Relaxed structures: amorphous Al0.7Dy0.3O1.5 on GaN

The learned potential PET-MAD made the insulator by melting and quenching. DFT then relaxed each cell, the stacks only partly.

A cell of the glass alone (Al32Dy14O69), relaxed in r2SCAN:
115
Lattice="11.4804 0.0588 -0.2745 0.0588 11.4101 -0.012 -0.2745 -0.012 11.5108" pbc="T T T"
Al 11.484 4.711 -0.254
Al 8.575 5.689 -0.125
O 11.122 9.157 0.033
O 10.815 0.463 0.065
Al 7.187 2.799 0.172
O 3.807 6.214 0.212
Al 5.672 6.696 0.263
Al 5.699 9.956 0.298
O 7.848 1.206 0.394
O 10.176 5.781 0.645
O 1.817 1.409 0.686
O 10.844 3.26 0.651
O 7.316 9.417 0.691
Al 1.306 9.507 0.665
O 7.464 6.651 0.813
O 2.284 8.002 1.052
O 3.764 3.78 1.221
O 1.109 5.226 1.382
Al 0.495 0.648 1.546
Al 2.538 6.215 1.513
Al 2.845 2.335 1.721
O 6.568 3.39 1.716
O 4.783 10.297 1.74
Al 7.246 8.103 1.886
O 5.542 7.525 1.958
O 9.226 10.891 1.992
Al 8.14 0.868 2.076
O 1.33 10.561 2.086
Al 11.147 5.491 2.156
Al 10.48 2.796 2.306
Al 5.01 3.327 2.402
O 4.304 1.622 2.531
O 8.926 2.242 2.82
Al 5.133 0.081 2.997
O 0.064 1.41 3.033
O 6.751 0.72 3.102
O 2.191 3.136 3.152
O 2.997 6.162 3.171
O 10.847 4.19 3.338
O 11.251 6.705 3.347
Dy 4.116 8.537 3.294
O 8.056 8.64 3.348
Al 9.307 9.912 3.387
O 11.029 9.628 3.684
Al 1.204 10.32 3.812
O 4.705 4.197 3.931
Al 2.906 4.558 3.902
O 1.949 8.707 4.086
O 5.104 10.304 4.313
Dy 7.367 2.552 4.375
Al 0.339 8.058 4.352
O 8.814 10.806 4.795
Dy 1.205 2.093 4.876
O 1.81 11.411 4.944
O 5.154 7.702 5.117
O 1.939 4.474 5.422
O 7.335 4.478 5.368
Dy 11.113 5.407 5.374
Dy 6.933 9.686 5.453
Dy 5.473 5.441 5.692
O 11.266 7.821 5.728
O 5.798 1.896 5.754
Al 9.653 0.483 5.93
O 11.211 1.271 5.992
O 8.424 1.748 6.112
Al 4.187 8.107 6.54
O 2.703 1.864 6.567
O 8.386 8.263 6.647
Al 4.386 2.277 6.75
O 9.713 4.821 6.755
O 3.386 6.544 6.807
Al 10.08 8.719 6.803
O 4.288 4.048 6.862
Al 8.084 4.35 6.974
Al 2.7 4.872 7.099
O 2.919 9.279 7.055
O 9.973 10.504 7.093
Al 6.909 1.507 7.211
O 7.242 11.085 7.248
Dy 1.605 0.189 7.335
O 0.912 5.55 7.488
Dy 1.494 7.694 7.716
O 5.49 8.562 7.656
O 6.88 5.45 7.851
O 5.27 1.516 8.101
O 7.472 3.08 8.107
O 11.04 8.325 8.208
Al 8.607 10.645 8.284
Dy 7.331 7.562 8.433
O 3.177 0.129 8.924
O 2.535 4.44 8.903
Al 0.838 4.89 9.131
Dy 4.097 9.621 9.056
O 8.843 0.509 9.404
O 0.727 0.857 9.362
Al 6.737 4.233 9.369
O 8.544 9.241 9.37
O 2.625 7.969 9.482
Al 4.72 1.163 9.723
O 8.578 6.499 9.888
Dy 10.466 1.817 9.968
O -0.141 3.743 9.978
Dy 10.378 7.679 10.102
O 5.749 2.833 10.294
O 5.67 5.505 10.369
O 0.442 6.055 10.408
O 5.354 11.024 10.426
Al 2.112 0.581 10.46
O 3.39 1.891 10.622
Dy 3.866 4.08 10.592
O 7.895 4.045 10.845
O 4.775 8.389 11.022
O 2.156 10.239 11.039
Al 3.049 7.856 11.117
Dy 8.859 10.596 11.273

A cell of the glass alone (Al32Dy14O69), relaxed in r2SCAN:
115
Lattice="11.3969 0.027 -0.3029 0.027 11.4972 0.0496 -0.3029 0.0496 11.4609" pbc="T T T"
Al 9.676 7.548 0.008
O 1.95 2.09 0.298
Al 5.154 3.569 0.404
O 1.999 8.855 0.41
O 6.869 4.02 0.456
O 9.11 5.979 0.533
O 8.575 11.336 0.476
O 11.142 1.15 0.791
Al 7.644 9.834 0.942
Dy 1.429 10.824 0.88
Al 1.518 7.326 1.066
O 11.166 7.47 1.144
O 3.528 11.245 1.146
O 4.056 4.672 1.171
O 8.89 8.638 1.153
O 5.267 2.048 1.27
O 5.488 7.164 1.343
Al 9.843 0.264 1.58
O 0.914 4.205 1.687
Al 1.053 2.402 1.856
Dy 10.464 5.326 2.144
Al 4.307 6.166 2.065
Dy 7.22 2.773 2.301
O 2.586 6.604 2.254
O 6.982 10.305 2.446
Al 10.154 8.442 2.47
O 10.35 10.321 2.511
O 9.218 3.661 2.695
Dy 4.177 0.834 2.775
O 8.87 1.077 2.908
O 2.551 2.338 3.033
O 9.37 7.037 3.237
O 1.446 11.231 3.201
O 0.177 2.076 3.43
Al 9.975 2.402 3.637
Al 7.622 11.384 3.583
O 6.274 1.078 3.747
O 6.61 4.242 3.66
Dy 2.226 4.96 3.801
O 4.568 5.809 3.917
O 0.167 8.544 3.885
Dy 7.615 6.23 4.128
Al 1.614 1.248 4.219
Al 0.264 10.323 4.175
O 0.204 5.189 4.375
O 3.199 0.47 4.84
Al 5.388 4.462 4.935
O 2.536 6.986 4.918
Al 4.35 7.424 5.076
O 6.28 7.607 5.066
O 4.345 9.258 5.081
O 4.785 2.778 5.228
Al 1.109 7.892 5.193
O 7.997 10.817 5.169
O 11.159 11.416 5.198
O 10.066 2.439 5.348
O 9.034 5.168 5.439
Al 6.053 1.528 5.458
Al 10.768 5.461 5.61
Al 3.147 10.372 5.636
O 1.557 9.569 5.654
O 1.606 2.238 5.788
O 7.543 2.224 5.94
O 3.076 4.487 5.979
Dy 6.386 9.549 6.017
Al 3.259 2.728 6.178
O 6.52 4.906 6.24
Al 8.056 3.904 6.252
O -0.017 7.093 6.305
Dy 9.278 0.56 6.415
O 5.553 0.189 6.48
Al 0.1 2.645 6.668
O 4.303 6.962 6.77
O -0.001 4.312 7.139
Al 3.15 5.744 7.263
O 3.069 10.811 7.353
Dy 0.787 10.797 7.519
O 10.034 10.361 7.594
O 8.982 3.537 7.702
Al 4.373 0.33 7.774
O 3.867 2.099 7.77
O -0.076 1.367 7.874
Al 0.24 7.074 8.065
O 6.216 8.876 8.055
O 1.921 6.555 8.216
Dy 5.851 6.68 8.243
O 4.289 4.953 8.386
O 10.312 6.233 8.353
Al 10.235 4.554 8.629
Al 4.734 3.346 8.82
O 0.463 8.74 8.766
O 6.381 2.939 8.959
Al 8.08 2.977 9.137
Al 10.269 9.479 9.094
O 7.686 10.908 9.137
Al 6.239 10.034 9.405
O 4.904 11.273 9.407
O 9.077 1.68 9.732
O 0.122 3.728 9.885
O 8.715 4.391 9.945
O 4.438 7.685 9.859
Dy 2.362 8.096 9.9
O 9.401 8.295 9.944
O 1.7 11.531 10.101
Dy -0.024 1.553 10.167
Al 8.797 11.541 10.241
O 6.636 6.434 10.346
O 10.45 10.848 10.256
O 3.94 3.169 10.404
Dy 3.503 0.916 10.816
Al 7.64 5.19 11.041
O 1.481 6.469 11.048
O 6.308 9.298 11.076
Dy 1.811 4.346 11.181
Al 5.594 7.619 11.174

A cell of the glass alone (Al32Dy14O69), relaxed in r2SCAN:
115
Lattice="11.5828 0.1425 0.2044 0.1425 11.3937 0.0635 0.2044 0.0635 11.2" pbc="T T T"
Al 0.762 2.229 0.033
O 8.252 2.971 0.345
Al 6.874 8.743 0.331
O 5.388 9.668 0.38
O 0.685 0.547 0.5
O 3.319 4.858 0.462
O 3.072 7.956 0.695
O 4.265 1.956 0.808
O 6.037 7.262 0.809
O 10.181 5.091 0.861
Al 2.004 10.678 0.864
Al 3.079 3.247 1.16
Al 2.519 6.315 1.201
O 10.271 10.448 1.173
O 8.278 8.56 1.401
O 1.334 3.067 1.485
Dy 5.917 5.138 1.538
Al 4.589 8.042 1.61
Dy 4.879 11.328 2.047
Dy 7.93 1.895 2.164
O 7.084 11.326 2.239
O 4.12 6.389 2.311
O 2.632 10.735 2.452
Al 9.641 5.111 2.572
O 7.908 5.741 2.601
O 1.456 6.077 2.633
O 6.237 3.068 2.659
Al 8.408 7.462 2.749
O 3.522 3.733 2.841
O 10.129 7.012 2.792
O 0.481 8.858 2.862
Al 10.654 10.173 2.861
O 9.329 3.363 2.98
O 4.823 9.096 3.04
Al 0.177 7.144 3.267
Dy 1.287 3.921 3.495
Al 1.543 10.111 3.637
Al 4.964 3.338 3.822
O 11.68 11.293 3.846
O 9.346 9.873 3.932
Al 3.712 5.735 3.953
O 5.151 0.291 4.075
O 10.835 4.946 4.072
Dy 7.062 10.153 4.132
O 5.343 5.043 4.199
O 7.535 7.955 4.18
O 0.191 2.364 4.52
Al 10.08 3.148 4.557
Al 4.033 8.885 4.741
O 3.471 7.231 4.773
O 2.48 9.776 5.037
Al 11.104 0.916 5.138
O 9.412 1.512 5.069
O 2.564 4.817 5.105
O 4.381 2.557 5.235
O 11.624 7.332 5.235
Dy 7.032 6.002 5.334
O 5.395 9.525 5.646
Al 4.804 0.88 5.656
Dy 9.587 8.534 5.691
Al 10.474 5.542 5.789
O 9.061 6.515 5.909
O 9.577 3.972 6.02
O 0.28 0.151 6.378
Dy 1.917 6.649 6.379
O 7.905 9.894 6.553
O 3.405 0.631 6.75
O 6.252 1.152 6.703
Dy 2.834 2.952 6.755
Dy 8.264 2.582 7.021
O 6.955 4.513 7.023
O 11.651 5.529 7.044
O 6.614 7.333 7.021
Al 6.415 9.065 6.963
O 3.289 8.307 7.076
Dy 2.221 10.347 7.291
O 0.705 2.691 7.661
O 10.126 8.955 7.747
O 2.315 4.867 8.004
O 9.696 1.168 8.073
Al 11.473 1.27 8.082
Al 0.573 4.387 8.15
Al 5.619 1.652 8.257
O 4.398 2.904 8.327
Al 4.362 8.07 8.405
Dy 8.826 10.631 8.461
Dy 7.022 5.839 8.614
O 5.682 9.344 8.568
O 1.147 8.154 8.783
O 4.836 6.492 8.943
O 0.812 0.083 8.968
O 7.125 2.114 9.015
Al 11.061 8.636 9.156
O 4.94 0.506 9.397
O 8.701 4.402 9.418
Dy 3.898 4.651 9.539
O 3.453 9.088 9.552
O 11.315 5.053 9.78
O 10.494 10.183 9.937
Al 4.772 10.204 10.034
Al 7.46 3.36 10.167
O 8.111 9.453 10.279
O 2.551 2.607 10.399
Al 2.079 8.258 10.414
Al 3.813 1.386 10.481
O 6.156 4.51 10.478
O 11.04 2.572 10.646
O 10.439 7.764 10.623
Al 9.983 3.958 10.675
Al 11.75 11.086 10.802
Al 11.345 6.28 11.034
O 1.427 6.645 11.094
O 3.592 11.169 11.141
O 1.243 9.603 11.16
Al 9.624 9.294 11.343

A cell of the glass alone (Al32Dy14O69), relaxed in r2SCAN:
115
Lattice="11.5815 -0.1918 0.272 -0.1918 11.1724 -0.0994 0.272 -0.0994 11.3941" pbc="T T T"
Al 6.583 7.331 0.272
Dy 10.743 2.967 0.462
O 3.311 2.644 0.65
O 6.217 0.246 0.732
Al 4.923 1.581 0.675
Dy 4.728 4.625 0.707
Al 1.176 5.984 0.664
O 1.732 7.824 0.857
O 1.005 1.268 1.001
Al 0.151 8.45 1.041
Al 9.498 5.864 1.143
O 11.046 6.676 1.151
O 8.077 6.892 1.243
Al 3.513 7.565 1.225
O 4.098 9.273 1.238
O 2.846 5.725 1.308
O 0.467 4.449 1.469
Dy 10.644 -0.072 1.609
O 5.607 6.648 1.618
O 8.428 10.382 2.146
Al 7.056 0.034 2.215
O 9.674 2.299 2.433
O 7.177 4.456 2.393
O 4.646 1.41 2.547
Dy 2.431 1.848 2.606
Al 6.97 6.194 2.66
O 9.742 5.077 2.76
O 11.212 9.09 2.759
O 4.142 4.349 2.895
Al 8.6 3.631 3.011
Al 3.013 5.776 3.134
O 3.509 7.477 3.098
O 6.161 9.899 3.171
O 2.162 10.866 3.213
Al 11.452 4.751 3.347
Dy 3.964 9.61 3.403
O 7.16 1.291 3.475
Al 7.776 9.304 3.451
Al 0.618 10.23 3.624
O 1.365 5.69 3.657
O 7.788 7.536 3.762
O 11.361 0.348 4.034
Al 5.531 1.537 4.081
Al 4.983 4.461 4.397
O 1.628 2.622 4.496
O 6.129 5.805 4.504
Dy 9.107 1.08 4.649
O 8.557 3.389 4.744
O 8.89 9.797 4.679
Dy 10.071 7.975 4.765
O 0.502 9.111 4.972
Al 0.441 1.509 5.128
O 5.244 2.93 5.139
O 11.079 4.55 5.072
O 4.801 0.413 5.243
O 3.578 5.29 5.163
Al 7.382 6.709 5.36
O 3.997 8.902 5.607
Dy 1.526 4.551 5.723
O 8.977 6.147 5.696
Al 9.497 4.442 5.782
O 10.619 2.049 6.072
Dy 4.482 6.982 6.25
O 0.835 0.262 6.338
Al 4.603 10.317 6.37
Al 0.01 9.83 6.503
O 6.575 7.471 6.645
O 8.279 1.235 6.72
O 10.111 8.648 6.795
Dy 4.225 1.982 6.984
O 6.152 10.227 7.14
O 2.173 2.901 7.209
Al 9.543 2.223 7.546
O 9.526 4.014 7.501
O 3.685 -0.081 7.599
O 2.017 5.686 7.652
Al 7.221 0.447 7.838
Dy 1.121 1.224 8.327
O 5.937 1.57 8.381
Al 10.23 8.032 8.415
O 4.805 6.974 8.452
O 10.536 1.212 8.646
O 6.717 4.362 8.563
O 11.573 9.372 8.586
Dy 6.88 8.724 8.668
O 11.067 6.584 8.848
Al 1.161 6.562 8.907
O 8.675 7.556 8.976
O 7.943 10.768 9.019
Dy 2.528 4.005 9.202
O 3.342 1.816 9.289
O 8.38 2.312 9.322
Dy 8.845 5.284 9.261
Al 5.628 5.579 9.283
O 2.063 8.102 9.309
Al 3.851 0.022 9.39
Al 6.668 2.801 9.468
Al 3.831 7.915 9.636
O 4.537 9.555 9.565
Al 9.239 0.813 9.815
Al 1.002 9.494 9.773
O 1.865 10.999 9.773
O 4.421 4.533 9.916
O 1.109 2.583 10.179
O 1.411 5.551 10.321
O 6.902 6.03 10.399
Al 2.432 1.537 11.012
O 4.4 7.068 10.993
O 6.641 8.805 10.958
O 4.261 0.273 11.135
O 6.126 2.729 11.166
O 9.758 4.619 11.195
O 10.055 0.851 11.331
Al 5.269 9.945 11.344
O 11.571 9.299 11.461

A cell of the glass alone (Al32Dy14O69), relaxed in r2SCAN:
115
Lattice="11.5746 0.0623 0.0241 0.0623 11.0962 0.1951 0.0241 0.1951 11.3933" pbc="T T T"
Dy 2.766 3.879 0.115
Al 9.02 8.875 0.196
O 2.973 1.722 0.351
O 9.063 4.444 0.443
O 8.44 7.175 0.426
O 0.761 10.367 0.553
O 10.435 1.928 0.726
Al 8.868 2.739 0.801
Dy 11.181 5.361 0.846
O 3.103 7.691 0.753
Al 4.341 0.959 1.197
O 6.027 5.855 1.319
O 0.589 7.318 1.362
O 9.888 9.379 1.608
Al 7.236 7.033 1.74
O 4.162 10.362 1.721
O 3.528 5.139 1.835
Al 2.191 6.451 1.843
O 6.639 8.628 1.756
Dy 2.257 9.462 1.934
Dy 11.012 0.246 2.045
O 1.137 4.934 2.283
Al 10.836 8.062 2.319
O 4.667 2.043 2.504
O 8.35 2.746 2.484
Al 4.972 5.33 2.73
O 10.105 6.481 2.689
O 7.155 0.139 2.791
O 1.417 0.543 3.026
Dy 2.701 2.379 3.325
O 2.572 7.432 3.278
O 7.432 6.788 3.494
O 0.198 8.923 3.451
Dy 6.5 1.832 3.696
Dy 7.153 9.36 3.723
O 5.866 4.251 3.837
Al 9.226 3.306 3.908
O 10.932 3.56 3.891
Al 0.66 4.647 3.978
Al 9.134 6.739 4.126
O 9.226 8.562 4.133
O 4.859 6.478 4.221
O 10.589 11.193 4.397
Al 1.329 7.941 4.546
Al 3.866 8.116 4.495
O 2.521 9.489 4.462
O 2.172 4.019 4.642
O 8.542 4.816 4.565
Al 6.629 5.633 4.656
O 5.207 9.199 4.815
O 3.245 1.222 4.906
O 0.617 6.186 4.904
Al 2.081 11.129 4.909
Al 10.479 9.481 4.958
O 8.601 2.044 5.079
Al 9.777 0.84 5.584
O 6.063 0.686 5.755
O 2.767 7.518 5.828
Dy 3.247 5.44 5.886
O 9.555 6.71 5.865
O 0.107 8.421 5.862
Al 8.76 5.158 6.34
O 7.125 5.946 6.307
Al 5.378 10.188 6.288
Al 11.212 6.635 6.403
O 9.439 10.279 6.367
O 1.27 11.03 6.496
O 10.66 1.637 6.951
O 10.702 4.831 6.988
O 6.734 9.259 7.022
Dy 6.979 1.917 7.271
O 8.422 3.654 7.279
Dy 1.739 8.931 7.369
O 4.01 9.861 7.377
Al 10.111 3.237 7.569
O 4.814 5.676 7.551
Al 8.291 9.789 7.628
Al 0.431 0.618 7.74
O 2.184 5.347 7.761
Dy 6.516 7.164 8.114
O 11.598 7.221 8.071
O 8.095 0.313 8.298
O 8.736 8.252 8.42
Al 3.669 5.131 8.723
O 0.498 10.133 8.778
O 5.631 2.103 8.885
Al 4.182 9.291 9.031
O 1.092 1.553 9.117
Dy 0.454 4.986 9.062
Al 10.278 7.77 9.112
O 10.534 3.306 9.213
O 2.81 8.169 9.157
O 3.195 3.633 9.438
Dy 3.311 1.456 9.592
O 5.605 8.5 9.642
Al 8.588 0.593 10.006
O 7.059 5.869 9.962
O 10.147 6.221 9.989
O 10.349 0.64 10.071
O 3.922 10.528 10.179
O 4.154 5.962 10.289
Al 11.327 2.281 10.421
Al 6.212 2.395 10.524
O 10.433 8.914 10.455
Al 11.514 10.337 10.462
Al 2.853 7.205 10.591
O 7.99 2.142 10.767
Al 8.608 5.901 10.758
O 1.572 6.005 10.798
O 0.633 3.696 11.027
Al 5.701 5.471 11.044
O 7.961 10.282 10.988
O 5.504 3.788 11.246
O 5.598 1.022 11.372
Dy 5.706 9.914 11.5

A cell of the glass alone (Al32Dy14O69), relaxed in r2SCAN:
115
Lattice="11.0024 -0.0234 0.1785 -0.0234 11.3961 -0.0339 0.1785 -0.0339 11.5848" pbc="T T T"
Al 2.315 11.235 0.183
O 4.985 2.152 0.519
Al 3.272 2.505 0.514
O 8.823 3.618 0.529
O 0.187 5.486 0.726
Dy 4.859 5.337 0.829
O 2.972 6.61 0.831
O 4.671 8.846 0.778
Dy 9.771 7.609 0.98
Dy 7.337 2.075 1.101
O 2.256 1.264 1.248
O 2.914 4.07 1.155
Al 3.024 8.34 1.189
O 2.037 9.892 1.319
Al 1.826 5.427 1.38
Al 9.742 4.63 1.588
O 10.025 9.712 1.61
O 7.298 10.123 1.589
O 9.301 0.954 1.836
O 8.67 5.989 1.837
O 5.91 6.732 2.192
Dy 0.202 1.915 2.285
Al 0.567 9.738 2.265
Al 8.756 10.775 2.285
O 6.276 4.124 2.412
Al 7.176 5.7 2.717
O 0.575 8.05 2.686
Dy 5.523 8.837 2.8
O 9.998 3.639 2.979
O 3.29 8.161 2.995
O 1.749 5.602 3.135
O 0.563 11.205 3.315
O 7.223 1.641 3.364
O 4.855 10.833 3.362
O 1.816 2.606 3.551
Al 1.882 7.316 3.654
O 4.652 1.911 3.928
Al 5.347 3.498 3.864
Dy 2.936 0.639 4.008
Al 5.916 0.688 4.018
Al 2.291 4.196 4.083
O 8.791 10.584 4.094
O 7.795 5.566 4.329
O 4.009 4.526 4.387
Dy 8.381 3.234 4.548
O 7.215 8.371 4.595
Al 10.276 11.323 4.723
O 10.031 1.594 5.156
O 6.333 3.556 5.311
Al 7.64 9.896 5.306
O 1.706 7.436 5.386
Al 7.504 6.823 5.513
O 6.432 11.246 5.546
O 1.558 4.425 5.663
O 3.063 10.61 5.785
O 2.625 1.697 6.029
O 10.735 10.367 6.05
O 5.954 6.739 6.328
Dy 4.97 4.768 6.549
Dy 1.533 9.29 6.505
Al 1.877 3.076 6.697
O 8.903 3.345 6.754
O 8.617 6.275 6.833
Al 9.997 1.994 6.907
O 8.186 9.604 6.965
Al 2.921 0.381 7.142
Dy 1.849 6.073 7.114
Al 5.676 11.154 7.173
O 0.481 2.465 7.514
Al 9.725 10.274 7.521
Al 8.248 4.71 7.603
O 5.585 9.416 7.616
O 9.433 0.592 7.819
O 3.008 3.919 7.807
Al 5.487 7.589 7.83
O 4.451 0.743 7.912
O 4.012 6.477 7.876
O 6.537 4.53 8.018
O 10.673 8.938 8.15
O 1.64 11.123 8.161
O 0.124 5.869 8.296
O 2.154 8.113 8.285
O 6.88 0.151 8.514
Al 7.174 9.627 8.605
Dy 9.447 7.202 8.742
O 7.191 7.739 8.739
O 8.661 4.882 9.35
Al 8.444 0.567 9.46
Al 3.214 7.233 9.452
O 8.736 10.152 9.541
Dy 0.778 1.686 9.585
Al 3.249 4.085 9.562
Dy 0.983 9.397 9.707
Al 6.612 4.493 9.796
O 4.907 7.721 9.776
O 2.346 5.642 9.871
O 9.618 1.737 10.048
Al 0.522 5.568 10.044
Dy 5.468 1.307 10.067
O 4.853 4.219 10.169
O 7.25 2.901 10.279
O 11.052 3.837 10.346
O 6.311 9.559 10.312
O 2.807 2.541 10.369
Al 9.225 3.447 10.362
Al 6.688 7.595 10.483
O 10.897 7.278 10.613
O 2.811 8.572 10.737
Al 4.548 9.354 10.716
O 3.982 11.052 10.802
O 1.03 11.286 10.827
O 6.596 5.898 10.934
O 7.463 0.414 11.079
O 8.177 8.207 11.338
Al 7.677 10.018 11.372
